Relaxed point defects in Li2MgSiTe4 (I-4)

Each is one defect in a periodic cell, named by the atoms that it adds and removes. Nearby atoms may have rearranged, and its site needn't be the most stable one. Unless it was free, the lattice is the bulk crystal's, which may come from another functional.

One Te vacancy (Li12Mg6Si6Te23, charge +2), relaxed in r2SCAN:
47
Lattice="-9.6603 3.2201 -5.9547 -3.2201 9.6603 5.9547 3.2201 9.6603 -5.9547" pbc="T T T"
Li -6.441 9.586 -9.071
Te -4.559 11.207 -7.622
Te -8.148 7.966 -7.498
Te -8.193 14.396 -7.545
Mg -6.744 12.339 -6.502
Mg -6.518 6.448 -5.851
Li -3.197 9.613 -5.883
Li -9.632 9.676 -5.928
Te -1.448 11.071 -4.474
Te -7.829 17.476 -4.544
Te -7.982 4.621 -4.396
Te -4.935 8.189 -4.379
Te 1.511 8.209 -4.396
Te -7.928 11.173 -4.344
Li -9.683 6.472 -3.066
Si -6.427 3.21 -3.025
Si -6.424 9.661 -2.987
Si -0.004 9.652 -2.99
Li -9.793 12.894 -3.003
Si -0.02 16.097 -2.974
Li -3.23 6.453 -2.867
Li -2.899 12.527 -2.716
Si -6.787 16.535 -2.574
Te -7.939 8.185 -1.603
Te -4.862 17.612 -1.602
Te -1.41 1.764 -1.501
Te -5.045 4.671 -1.514
Te -1.428 8.2 -1.506
Te -11.478 11.156 -1.533
Te -5.003 11.157 -1.531
Te -7.872 14.641 -1.519
Te -1.469 14.6 -1.535
Li -6.327 6.57 -0.161
Mg -9.593 9.774 -0.057
Mg -3.199 3.249 -0.008
Mg -3.252 9.642 0.042
Li -0.065 12.816 -0.011
Li -6.326 12.946 0.031
Li -0.027 19.305 -0.01
Mg -3.193 16.033 0.112
Te -1.749 5.034 1.53
Te -8.11 11.512 1.472
Te -4.771 7.891 1.598
Te -1.764 11.454 1.551
Te -4.736 14.374 1.652
Li -6.348 9.862 2.898
Si -3.204 12.914 3.018

One Te vacancy (Li12Mg6Si6Te23, charge -2), loosely relaxed in r2SCAN:
47
Lattice="-9.6603 3.2201 -5.9547 -3.2201 9.6603 5.9547 3.2201 9.6603 -5.9547" pbc="T T T"
Si -3.287 12.938 -8.855
Li -6.436 9.814 -8.569
Te -8.31 7.891 -7.418
Te -7.936 14.648 -7.35
Te -4.752 11.788 -7.169
Li -3.258 9.583 -6.283
Mg -6.44 6.389 -5.989
Li -9.584 16.229 -5.912
Mg -6.6 19.15 -5.848
Mg -6.314 13.675 -5.401
Te -1.402 10.917 -4.695
Te -4.967 8.249 -4.53
Te -7.782 11.325 -4.549
Te -7.971 4.668 -4.423
Te 1.585 8.032 -4.368
Te -8.083 17.598 -4.114
Si -6.482 15.729 -3.256
Li -3.214 6.51 -3.151
Li -9.614 6.5 -3
Si -6.452 9.729 -3.035
Li -9.671 12.81 -3.038
Si 0.128 9.677 -2.919
Li -2.754 12.346 -2.866
Li -3.342 19.252 -2.898
Te -1.486 14.531 -1.66
Te -5.014 17.326 -1.731
Te -1.465 1.69 -1.584
Te -4.904 4.806 -1.648
Te -1.588 8.128 -1.617
Te -11.414 11.08 -1.578
Te -4.943 11.226 -1.576
Te -7.97 8.168 -1.533
Te -7.996 14.464 -1.538
Mg -3.231 3.229 -0.06
Li -6.368 6.509 -0.138
Li -0.022 6.622 -0.012
Mg -3.246 9.626 -0.027
Mg -3.192 16.085 -0.048
Li -0.033 19.222 0.007
Li -6.557 12.784 0.052
Te -1.711 5.009 1.475
Te -1.72 11.426 1.503
Te -4.707 14.282 1.487
Te -4.754 7.898 1.593
Te -8.329 11.347 1.651
Si -3.222 6.395 2.935
Si -3.229 12.852 2.954

One Te vacancy (Li12Mg6Si6Te23, charge +1, atomic moments summing to 0.5 μB), relaxed in r2SCAN:
47
Lattice="-9.6603 3.2201 -5.9547 -3.2201 9.6603 5.9547 3.2201 9.6603 -5.9547" pbc="T T T"
Li -6.413 9.541 -9.019
Te -4.557 11.231 -7.59
Te -8.205 7.961 -7.483
Te -8.224 14.398 -7.504
Mg -6.742 12.354 -6.488
Li 3.184 9.655 -5.964
Mg -6.488 6.438 -5.918
Li -3.193 9.599 -5.886
Li -9.649 9.681 -5.907
Li -9.676 16.11 -5.919
Te -7.873 17.539 -4.491
Te -7.979 4.649 -4.391
Te -4.953 8.189 -4.385
Te 1.523 8.202 -4.353
Te -1.463 11.084 -4.441
Te -7.925 11.164 -4.34
Si -6.434 3.21 -3.029
Li -9.682 6.473 -3.009
Si -6.417 9.658 -2.974
Si -0.006 9.652 -2.978
Li -3.232 6.434 -2.922
Li -9.672 12.985 -2.948
Si -6.454 16.202 -2.907
Li -2.903 12.571 -2.678
Te -7.942 8.211 -1.568
Te -11.455 11.201 -1.577
Te -1.447 1.749 -1.546
Te -5.041 4.681 -1.52
Te -1.445 8.186 -1.511
Te -5.004 11.162 -1.514
Te -1.452 14.637 -1.518
Te -7.886 14.668 -1.516
Te -4.923 17.656 -1.54
Li -6.37 6.545 -0.131
Mg -3.209 3.233 -0.012
Mg -3.238 9.655 0.049
Mg -9.67 9.75 -0.021
Li -6.409 12.967 -0.022
Mg -3.223 16.126 0.041
Te -1.747 5.011 1.541
Te -8.125 11.494 1.486
Te -4.758 7.886 1.572
Te -1.746 11.463 1.551
Te -4.72 14.367 1.58
Si -3.229 6.452 2.978
Li -6.446 9.737 2.957
Si -3.225 12.914 2.991

One Li vacancy (Li11Mg6Si6Te24, charge -1), relaxed in r2SCAN:
47
Lattice="-9.6603 3.2201 -5.9547 -3.2201 9.6603 5.9547 3.2201 9.6603 -5.9547" pbc="T T T"
Li -6.472 9.776 -9.075
Te -8.161 8 -7.558
Te -4.674 11.391 -7.518
Te -8.228 14.375 -7.516
Li -3.241 9.656 -5.96
Mg -6.462 12.876 -5.97
Li -9.661 16.108 -5.95
Mg -6.521 6.413 -5.944
Te -7.944 4.465 -4.565
Te 1.535 8.406 -4.564
Te -4.995 8.197 -4.419
Te -7.967 11.133 -4.371
Te -1.528 11.136 -4.409
Te -4.96 14.649 -4.412
Te -7.904 17.563 -4.418
Li -9.632 6.311 -3.118
Si -6.423 3.213 -3.019
Li -3.227 6.427 -2.998
Si -6.473 9.646 -2.977
Si 0 9.655 -3.032
Li -3.246 12.874 -2.978
Si -6.443 16.106 -2.969
Li -9.786 12.842 -2.861
Si 0.013 16.086 -2.935
Te -4.982 4.701 -1.554
Te -7.949 8.146 -1.584
Te -1.446 8.158 -1.579
Te -1.485 14.578 -1.553
Te -5.011 11.122 -1.529
Te -7.909 14.627 -1.538
Te -4.986 17.573 -1.516
Te -1.25 1.716 -1.394
Te -11.612 11.177 -1.391
Mg -3.186 3.177 -0.04
Li -0.003 6.427 -0.005
Li -6.442 6.452 -0.009
Mg -3.2 9.643 0.009
Mg -9.673 9.718 -0.03
Li -6.457 12.89 0.009
Mg -3.158 16.134 0.052
Te -1.737 4.984 1.548
Te -4.689 14.332 1.544
Te -4.699 7.879 1.564
Te -8.093 11.371 1.603
Te -1.723 11.437 1.554
Si -3.215 12.889 3.011
Li -6.311 9.687 3.118

One Mg vacancy (Li12Mg5Si6Te24, charge -2), relaxed in r2SCAN:
47
Lattice="-9.6603 3.2201 -5.9547 -3.2201 9.6603 5.9547 3.2201 9.6603 -5.9547" pbc="T T T"
Si -3.217 12.854 -8.866
Li -6.366 9.884 -8.709
Li -6.494 15.892 -8.729
Te -8.252 7.949 -7.466
Te -4.721 11.692 -7.297
Te -8.195 14.136 -7.298
Mg -6.448 6.438 -5.954
Li -3.336 9.725 -6.04
Li -9.578 16.115 -6.028
Mg 0.001 12.874 -5.941
Li -3.276 15.986 -5.895
Mg -6.446 19.289 -5.947
Li -9.635 22.521 -5.947
Li -9.64 9.748 -5.849
Te -7.673 11.133 -4.584
Te -5.258 14.644 -4.604
Te -7.907 4.661 -4.395
Te -4.918 8.157 -4.4
Te 1.489 8.22 -4.381
Te -1.507 11.089 -4.431
Te -8.021 17.681 -4.313
Li -9.453 12.796 -3.169
Li -3.442 12.945 -3.212
Li -3.197 6.422 -3.028
Si -6.48 9.63 -3.033
Si -6.445 16.131 -3.039
Li -3.24 19.298 -3
Si -0.002 9.703 -2.918
Te -1.441 1.717 -1.563
Te -4.911 4.744 -1.571
Te -1.496 8.13 -1.573
Te -5.008 11.123 -1.567
Te -11.39 11.153 -1.602
Te -7.905 14.638 -1.571
Te -1.497 14.593 -1.61
Te -7.882 8.129 -1.522
Te -5.011 17.617 -1.535
Mg -3.215 9.667 -0.028
Li -6.466 12.871 -0.045
Mg -3.201 16.14 -0.015
Te -4.693 7.856 1.52
Te -8.169 11.424 1.542
Te -1.697 11.444 1.523
Te -4.682 14.308 1.501
Te -1.68 4.93 1.601
Si -3.204 6.413 2.964
Si -3.195 12.876 2.966

One Mg vacancy (Li12Mg5Si6Te24, charge -1, atomic moments summing to 0.6 μB), relaxed in r2SCAN:
47
Lattice="-9.6603 3.2201 -5.9547 -3.2201 9.6603 5.9547 3.2201 9.6603 -5.9547" pbc="T T T"
Si -3.226 12.894 -8.889
Li -6.429 9.829 -8.754
Li -6.438 15.938 -8.756
Te -8.251 7.95 -7.475
Te -4.827 11.737 -7.355
Te -8.11 14.067 -7.348
Li -3.325 9.759 -5.999
Li -9.571 16.086 -5.983
Mg -6.448 6.466 -5.95
Li -9.647 9.717 -5.862
Li -3.28 15.993 -5.89
Mg -6.457 19.309 -5.946
Te -7.711 11.165 -4.552
Te -5.278 14.632 -4.584
Te -7.92 4.687 -4.403
Te -4.921 8.202 -4.402
Te 1.503 8.178 -4.43
Te -1.452 11.112 -4.396
Te -8.014 17.664 -4.326
Li -3.408 12.957 -3.177
Li -9.506 12.826 -3.121
Li -3.198 6.401 -3.035
Si 0.017 9.616 -2.957
Si -6.45 9.675 -3.01
Si -6.472 16.125 -3.012
Te -1.434 1.709 -1.58
Te -4.935 4.743 -1.551
Te -1.493 8.115 -1.575
Te -11.399 11.154 -1.599
Te -4.985 11.157 -1.551
Te -1.471 14.568 -1.604
Te -7.874 8.175 -1.523
Te -7.919 14.638 -1.543
Te -5.022 17.625 -1.544
Mg -3.182 3.219 -0.004
Mg -3.216 9.658 -0.023
Li -12.85 12.867 -0.006
Li -6.478 12.872 -0.023
Mg -3.22 16.104 -0.044
Te -4.69 7.835 1.51
Te -1.695 11.425 1.525
Te -4.689 14.299 1.502
Te -1.666 4.928 1.606
Te -8.191 11.422 1.574
Li -6.439 9.625 2.945
Si -3.199 6.407 2.966
Si -3.192 12.874 2.958

One Si vacancy (Li12Mg6Si5Te24, charge -4), relaxed in r2SCAN:
47
Lattice="-9.6603 3.2201 -5.9547 -3.2201 9.6603 5.9547 3.2201 9.6603 -5.9547" pbc="T T T"
Li -6.427 12.878 -11.89
Li -6.312 9.479 -8.987
Si -3.212 12.805 -8.928
Li -6.496 16.098 -8.608
Te -8.26 7.869 -7.452
Te -4.588 11.278 -7.492
Te -8.25 14.308 -7.239
Mg -6.482 6.195 -5.987
Mg 0.003 12.864 -5.959
Li -3.235 15.898 -6.025
Li -3.012 9.642 -5.891
Mg -6.694 19.33 -5.916
Mg -6.161 12.887 -5.849
Te -5.038 8.197 -4.509
Te -7.896 11.104 -4.466
Te -7.961 17.567 -4.459
Te -4.827 14.621 -4.427
Te -1.428 11.183 -4.252
Te -8.04 4.678 -4.212
Te 1.621 8.203 -4.223
Li -3.197 6.436 -3.274
Li -3.302 12.981 -3.064
Si -6.472 9.625 -2.993
Li -9.531 12.98 -2.987
Si 0.073 9.676 -2.883
Li -3.367 19.207 -2.886
Te -4.871 4.694 -1.684
Te -11.419 11.274 -1.712
Te -1.489 1.687 -1.602
Te -1.505 8.14 -1.599
Te -5.021 11.158 -1.574
Te -1.507 14.712 -1.597
Te -8.004 14.576 -1.545
Te -4.949 17.641 -1.455
Te -7.902 8.236 -1.441
Li -6.628 12.928 -0.078
Li -0.024 6.444 -0.003
Mg -3.239 9.693 -0.034
Li -0.03 13.131 0.01
Mg -3.183 16.358 -0.028
Te -4.728 7.867 1.431
Te -4.626 14.318 1.405
Te -8.211 11.381 1.511
Te -1.72 11.459 1.487
Te -1.706 4.959 1.59
Si -3.25 6.484 2.936
Si -3.237 12.876 2.937

One Si vacancy (Li12Mg6Si5Te24, charge -3, atomic moments summing to 0.6 μB), relaxed in r2SCAN:
47
Lattice="-9.6603 3.2201 -5.9547 -3.2201 9.6603 5.9547 3.2201 9.6603 -5.9547" pbc="T T T"
Li -6.336 9.518 -8.912
Si -3.211 12.836 -8.914
Li -6.487 16.091 -8.675
Te -8.274 7.884 -7.465
Te -4.584 11.326 -7.451
Te -8.24 14.312 -7.286
Mg -6.485 6.243 -6.01
Mg 0.007 12.865 -5.955
Li -3.236 15.96 -5.984
Li -9.656 3.231 -5.945
Li -3.033 9.589 -5.934
Mg -6.207 12.924 -5.819
Mg -6.609 19.272 -5.85
Te -5.03 8.195 -4.503
Te -7.909 11.106 -4.46
Te -4.842 14.659 -4.365
Te -8.012 17.527 -4.404
Te 1.608 8.201 -4.259
Te -1.432 11.137 -4.302
Te -8.016 4.68 -4.249
Li -3.209 6.427 -3.215
Si -6.474 9.63 -3
Li -9.595 12.938 -2.979
Li -3.278 12.96 -3.02
Li -3.31 19.244 -2.952
Si 0.068 9.663 -2.905
Te -1.487 1.704 -1.607
Te -4.897 4.71 -1.635
Te -1.5 8.142 -1.602
Te -11.407 11.2 -1.614
Te -5.027 11.155 -1.574
Te -8.017 14.62 -1.638
Te -1.476 14.686 -1.562
Te -4.925 17.639 -1.58
Te -7.891 8.213 -1.456
Li -6.582 12.983 -0.126
Mg -3.194 16.353 -0.062
Li -0.036 6.446 -0.007
Mg -3.243 9.678 -0.043
Li -0.043 13.015 0.023
Te -4.637 14.337 1.399
Te -4.698 7.864 1.468
Te -8.201 11.439 1.496
Te -1.743 11.433 1.504
Te -1.699 4.954 1.591
Si -3.247 12.886 2.928
Si -3.224 6.463 2.962

One interstitial Te atom (Li12Mg6Si6Te25, charge -2), relaxed in r2SCAN:
49
Lattice="-9.6603 3.2201 -5.9547 -3.2201 9.6603 5.9547 3.2201 9.6603 -5.9547" pbc="T T T"
Li -6.384 12.831 -11.639
Li -6.564 9.482 -8.869
Si -3.229 12.863 -8.868
Te -8.2 14.338 -7.655
Te -4.663 11.259 -7.514
Te -7.928 7.659 -7.16
Li -3.11 9.276 -6.104
Mg -6.56 12.74 -6.06
Mg 0.086 12.731 -5.955
Mg -6.554 19.424 -5.797
Mg -5.819 6.421 -5.737
Te -3.033 6.631 -5.31
Te -5.024 14.605 -4.724
Te -8.128 17.533 -4.582
Te -1.543 11 -4.496
Te 1.405 8.053 -4.446
Te -8.181 11.184 -4.426
Te -7.77 4.789 -4.344
Te -5.083 8.622 -3.988
Si -6.504 16.081 -3.288
Si -0.027 9.589 -3.059
Li -3.386 12.852 -3.108
Li -9.804 12.723 -2.98
Si -0.065 16.063 -3.008
Li -9.553 6.513 -2.933
Si -6.678 10.003 -2.765
Li -3.179 6.42 -2.712
Te -4.831 17.714 -2.298
Te -7.976 14.512 -1.969
Te -1.643 14.633 -1.632
Te -1.419 8.216 -1.47
Te -11.553 11.124 -1.513
Te -1.325 1.506 -1.445
Te -4.968 4.617 -1.426
Te -8.021 8.35 -1.383
Te -5.185 11.486 -1.277
Li -0.135 12.807 -0.184
Li 0.014 6.272 -0.095
Li -6.463 6.496 -0.126
Mg -3.279 9.789 -0.123
Mg -3.577 16.164 -0.125
Li -6.434 13.538 0.178
Te -4.627 7.851 1.376
Te -8.163 11.656 1.433
Te -1.573 11.213 1.538
Te -1.736 4.924 1.581
Te -4.289 14.16 1.961
Li -6.212 9.908 2.546
Si -2.872 12.608 3.206

One interstitial Mg atom (Li12Mg7Si6Te24, charge +1, atomic moments summing to 0.5 μB), relaxed in r2SCAN:
49
Lattice="-9.6603 3.2201 -5.9547 -3.2201 9.6603 5.9547 3.2201 9.6603 -5.9547" pbc="T T T"
Li -6.419 9.635 -9.076
Si -3.413 12.906 -8.969
Li -6.427 16.054 -8.822
Te -8.15 7.999 -7.551
Te -4.819 11.313 -7.543
Te -8.239 14.347 -7.472
Mg -6.459 6.454 -5.958
Li -3.268 9.712 -6.017
Li -9.605 9.644 -5.925
Li 3.156 9.631 -5.918
Mg -6.495 12.81 -5.941
Li -3.145 16.095 -5.833
Mg 0.058 12.976 -5.684
Te -8.089 4.777 -4.485
Te -4.897 8.196 -4.464
Te -7.913 17.515 -4.486
Te 1.462 8.19 -4.416
Te -1.481 11.073 -4.429
Te -4.95 14.6 -4.441
Te -7.928 11.065 -4.316
Mg -3.296 3.232 -3.076
Li -3.303 19.183 -3.109
Li -3.181 6.602 -2.958
Si -6.371 9.602 -2.99
Si -0.001 9.643 -2.964
Li -3.203 12.865 -3.029
Si -6.444 16.071 -3.043
Li -9.621 12.826 -2.885
Si 0.043 16.113 -2.908
Te -1.476 1.801 -1.575
Te -7.749 8.055 -1.551
Te -4.878 11.086 -1.597
Te -7.892 14.638 -1.557
Te -1.463 14.601 -1.556
Te -5.057 17.623 -1.607
Te -4.833 4.778 -1.469
Te -1.403 8.133 -1.513
Te -11.427 11.16 -1.444
Li -6.433 12.794 -0.285
Mg -9.618 9.498 -0.157
Mg -3.206 16.223 -0.15
Mg -3.163 9.626 0.018
Li -0.025 12.868 -0.022
Te -8.218 11.395 1.395
Te -4.618 14.279 1.444
Te -4.643 7.891 1.598
Te -1.643 11.371 1.581
Te -1.594 5.029 1.707
Si -3.074 12.885 2.958

One interstitial Si atom (Li12Mg6Si7Te24, charge +4), relaxed in r2SCAN:
49
Lattice="-9.6603 3.2201 -5.9547 -3.2201 9.6603 5.9547 3.2201 9.6603 -5.9547" pbc="T T T"
Li -6.408 12.505 -11.581
Si -3.441 12.868 -8.976
Li -6.44 16.015 -8.959
Li -6.42 9.571 -8.881
Te -4.738 11.403 -7.494
Te -8.223 14.393 -7.528
Te -8.206 7.941 -7.367
Mg -6.328 6.452 -5.967
Li -3.229 9.726 -6.031
Li -9.62 9.709 -5.931
Mg -6.527 12.908 -5.927
Li -9.578 16.165 -5.933
Li -3.248 16.222 -5.715
Mg 0.01 12.879 -5.52
Te -7.956 4.696 -4.513
Te -4.868 8.264 -4.495
Te -1.548 11.011 -4.374
Te -7.912 11.068 -4.381
Te -4.917 14.59 -4.418
Te -7.863 17.65 -4.433
Te 1.376 8.005 -4.245
Li -3.363 18.962 -3.169
Si -3.218 3.207 -3.082
Si -6.423 16.091 -3.082
Si -6.389 9.621 -3.026
Li -9.634 12.832 -3.034
Li -3.177 6.854 -2.931
Si -0.029 9.636 -2.908
Li -3.275 12.798 -2.948
Te -1.618 1.823 -1.678
Te -4.84 4.578 -1.692
Te -7.722 7.947 -1.679
Te -7.943 14.651 -1.694
Te -1.414 14.544 -1.593
Te -5.097 17.616 -1.572
Te -5.011 11.086 -1.504
Te -11.408 11.193 -1.538
Te -1.418 8.205 -1.396
Mg -9.751 9.271 -0.482
Li -6.402 13.004 -0.358
Mg -3.023 16.373 -0.39
Mg -3.195 9.713 0.041
Te -8.131 11.549 1.524
Te -1.657 11.472 1.544
Te -1.605 5.052 1.597
Te -4.606 7.879 1.558
Te -4.743 14.319 1.69
Si -3.172 6.424 3.009
Si -3.007 12.897 3.02

Te in place of one Li atom (Li11Mg6Si6Te25, charge +1), loosely relaxed in r2SCAN:
48
Lattice="-9.6603 3.2201 -5.9547 -3.2201 9.6603 5.9547 3.2201 9.6603 -5.9547" pbc="T T T"
Te -6.976 15.536 -9.362
Li -6.47 9.581 -8.954
Si -3.1 12.734 -8.898
Te -4.703 11.331 -7.567
Te -8.227 7.917 -7.464
Te -8.428 14.157 -7.448
Li -3.264 9.647 -5.997
Mg 0.054 12.749 -5.961
Mg -6.367 6.533 -5.94
Li -9.567 9.684 -5.902
Li 3.101 9.651 -5.91
Mg -6.28 12.889 -5.922
Te -7.727 4.443 -4.545
Te -4.904 14.749 -4.453
Te 1.435 8.124 -4.412
Te -4.886 8.254 -4.363
Te -1.531 11.061 -4.43
Te -7.869 11.21 -4.427
Te -7.91 17.574 -4.434
Si -0.186 9.459 -3.057
Li -3.214 12.945 -3.072
Si -6.35 9.786 -2.976
Li -9.668 12.889 -2.955
Si -6.448 16.114 -2.992
Li -3.298 6.357 -2.947
Si -0.117 16.22 -2.92
Li -3.237 19.274 -2.942
Te -7.851 8.288 -1.71
Te -1.419 1.675 -1.612
Te -4.901 11.296 -1.576
Te -7.892 14.626 -1.551
Te -1.49 14.606 -1.577
Te -4.997 4.612 -1.474
Te -1.546 8.079 -1.477
Te -11.489 11.192 -1.502
Te -5.017 17.594 -1.537
Li -6.49 6.531 -0.153
Mg -9.629 9.636 -0.079
Mg -3.256 9.736 0.008
Li -6.432 12.904 -0.006
Li -0.022 12.997 0.026
Mg -3.293 16.043 -0.027
Te -1.903 5.136 1.488
Te -4.778 7.932 1.498
Te -8.086 11.344 1.51
Te -1.679 11.445 1.533
Te -4.727 14.317 1.588
Si -3.199 12.869 2.965

Te in place of one Li atom (Li11Mg6Si6Te25, charge -1), relaxed in r2SCAN:
48
Lattice="-9.6603 3.2201 -5.9547 -3.2201 9.6603 5.9547 3.2201 9.6603 -5.9547" pbc="T T T"
Li -6.564 13.046 -11.387
Li -6.466 9.603 -9.007
Te -6.454 14.655 -8.897
Te -4.558 11.277 -7.67
Te -8.261 8.012 -7.424
Te -8.805 14.198 -7.156
Mg -6.255 13.119 -6.451
Mg -6.263 6.668 -6.043
Li -3.159 9.671 -6.044
Li -9.693 9.721 -5.737
Mg 0.157 12.919 -5.689
Te -7.352 4.471 -4.684
Te -7.699 11.313 -4.622
Te -4.887 14.726 -4.577
Te -7.877 17.596 -4.537
Te -4.796 8.311 -4.407
Te -1.534 11.083 -4.416
Te 1.296 8.136 -4.292
Si -6.338 9.846 -3.085
Li -9.648 12.83 -3.052
Li -3.202 12.99 -3.126
Si -6.412 16.096 -3.125
Si -6.138 3.018 -3.014
Li -3.373 6.335 -2.938
Si -0.299 9.501 -2.884
Li -3.123 19.278 -2.805
Te -7.851 8.31 -1.852
Te -7.891 14.659 -1.661
Te -4.88 11.33 -1.63
Te -1.6 14.737 -1.576
Te -5.022 17.554 -1.593
Te -1.416 1.727 -1.374
Te -4.924 4.566 -1.418
Te -1.722 8.009 -1.445
Te -11.565 11.316 -1.414
Li -6.464 6.593 -0.221
Mg -9.599 9.698 -0.194
Li -6.443 12.904 -0.068
Mg -3.296 9.772 0.033
Li -0.22 13.145 0.06
Mg -3.386 16.06 0.066
Te -4.804 7.994 1.538
Te -7.904 11.215 1.504
Te -1.751 11.501 1.616
Te -4.795 14.272 1.653
Te -1.725 5.073 1.869
Si -3.297 6.599 3.024
Si -3.252 12.879 3.103

Te in place of one Li atom (Li11Mg6Si6Te25, charge -3), relaxed in r2SCAN:
48
Lattice="-9.6603 3.2201 -5.9547 -3.2201 9.6603 5.9547 3.2201 9.6603 -5.9547" pbc="T T T"
Li -5.752 9.337 -8.562
Te -8.043 14.43 -7.666
Te -8.203 7.925 -7.496
Te -4.488 11.494 -7.471
Mg -6.407 12.958 -6.088
Li -9.551 15.978 -6.093
Mg -6.455 6.342 -5.987
Mg -0.156 12.997 -5.972
Li -3.073 9.803 -5.903
Te 1.487 9.064 -5.659
Te -7.907 4.432 -4.642
Te -4.998 8.281 -4.587
Te -7.944 11.131 -4.583
Te -7.86 17.483 -4.507
Te -4.849 14.566 -4.378
Te -1.71 11.469 -4.344
Te 1.695 7.116 -3.636
Si -0.005 9.626 -3.256
Li -9.639 6.33 -3.247
Li -9.771 12.862 -3.202
Si -6.346 3.252 -3.083
Li -3.166 6.573 -3.125
Si -6.513 9.671 -3.094
Si -6.409 16.038 -3.046
Li -3.247 12.966 -2.771
Li -3.075 19.279 -2.47
Te -4.932 4.88 -1.758
Te -7.939 8.112 -1.696
Te -7.988 14.551 -1.701
Te -5.137 11.135 -1.571
Te -11.36 11.233 -1.574
Te -1.364 2.026 -1.506
Te -1.764 8.21 -1.487
Te -1.318 14.616 -1.522
Te -5.073 17.492 -1.483
Li -0.156 6.537 -0.181
Mg -9.61 9.698 -0.08
Li -6.399 6.465 -0.009
Mg -3.447 9.593 0.046
Li -6.57 12.884 -0.041
Mg -3 16.21 -0.012
Te -4.734 14.427 1.317
Te -1.852 11.497 1.379
Te -1.746 5.052 1.478
Te -8.033 11.309 1.63
Te -4.837 7.942 1.776
Si -3.269 13.027 2.82
Si -3.142 6.483 3.001

Te in place of one Li atom (Li11Mg6Si6Te25, charge +2, atomic moments summing to 0.6 μB), relaxed in r2SCAN:
48
Lattice="-9.6603 3.2201 -5.9547 -3.2201 9.6603 5.9547 3.2201 9.6603 -5.9547" pbc="T T T"
Te -6.694 15.807 -9.202
Li -6.484 9.579 -8.957
Si -3.098 12.72 -8.877
Te -4.686 11.307 -7.554
Te -8.236 7.917 -7.467
Te -8.341 14.229 -7.468
Mg -6.361 6.5 -6.013
Li -3.239 9.626 -5.992
Li -9.619 9.667 -5.967
Mg 0.005 12.786 -5.998
Mg -6.524 19.326 -5.968
Li 3.159 9.634 -5.946
Mg -6.291 12.847 -5.923
Te -7.728 4.465 -4.501
Te -7.924 11.148 -4.467
Te -4.897 8.206 -4.386
Te 1.467 8.152 -4.448
Te -1.537 11.095 -4.431
Te -4.916 14.688 -4.423
Te -7.944 17.531 -4.427
Si -0.11 9.536 -3.11
Si -6.388 9.733 -3.068
Li -9.674 12.898 -3.003
Li -3.243 12.905 -3.002
Si -6.448 16.096 -2.994
Li -3.24 6.39 -2.939
Si -0.149 16.217 -2.912
Li -3.229 19.284 -2.949
Te -1.426 1.684 -1.563
Te -7.861 8.256 -1.607
Te -11.476 11.202 -1.557
Te -7.89 14.586 -1.583
Te -1.503 14.615 -1.552
Te -5.012 17.587 -1.562
Te -4.989 4.648 -1.516
Te -1.459 8.177 -1.502
Te -5.031 11.186 -1.539
Li -6.473 6.42 -0.078
Mg -3.241 9.723 0.001
Li -6.448 12.93 0.003
Li -0.051 12.969 0.018
Mg -3.307 16.058 -0.011
Te -1.913 5.146 1.499
Te -4.774 7.919 1.475
Te -8.107 11.359 1.49
Te -1.718 11.447 1.536
Te -4.74 14.316 1.592
Si -3.22 12.871 2.98

Te in place of one Mg atom (Li12Mg5Si6Te25, charge +2), relaxed in r2SCAN:
48
Lattice="-9.6603 3.2201 -5.9547 -3.2201 9.6603 5.9547 3.2201 9.6603 -5.9547" pbc="T T T"
Li -6.569 9.553 -9.042
Te -4.581 11.237 -7.669
Te -8.294 14.477 -7.645
Te -8.218 7.918 -7.503
Mg -6.454 6.452 -5.953
Te -6.438 12.876 -5.965
Li -3.15 9.65 -5.877
Te -7.934 4.644 -4.438
Te -4.919 8.208 -4.415
Te 1.488 8.21 -4.448
Te -1.466 11.165 -4.391
Te -7.913 17.549 -4.442
Te -8.039 11.015 -4.264
Te -4.832 14.76 -4.252
Li -9.572 6.489 -3.093
Si -6.385 3.267 -3.037
Li -3.224 6.408 -2.964
Si -0.06 9.582 -3.048
Si -0.005 16.086 -2.987
Si -6.351 9.616 -2.927
Li -3.152 12.799 -2.877
Li -9.772 12.978 -2.902
Si -6.511 16.156 -2.905
Te -1.447 1.708 -1.561
Te -7.932 8.206 -1.584
Te -11.462 11.158 -1.554
Te -5.025 4.709 -1.508
Te -1.466 8.171 -1.54
Te -4.991 11.167 -1.514
Te -7.906 14.601 -1.529
Te -1.448 14.592 -1.549
Te -4.972 17.595 -1.549
Li -0.047 6.392 -0.08
Li -6.44 6.509 -0.081
Mg -3.174 3.229 -0.037
Mg -9.672 9.715 -0.011
Mg -3.23 9.655 0.032
Li -6.445 12.892 0.022
Mg -3.235 16.054 0.009
Li -0.054 12.913 0.069
Te -1.715 4.989 1.549
Te -4.723 7.857 1.535
Te -1.742 11.435 1.545
Te -8.141 11.41 1.568
Te -4.733 14.322 1.564
Li -6.394 9.648 2.971
Si -3.237 12.873 2.975
Li -3.236 9.663 5.924
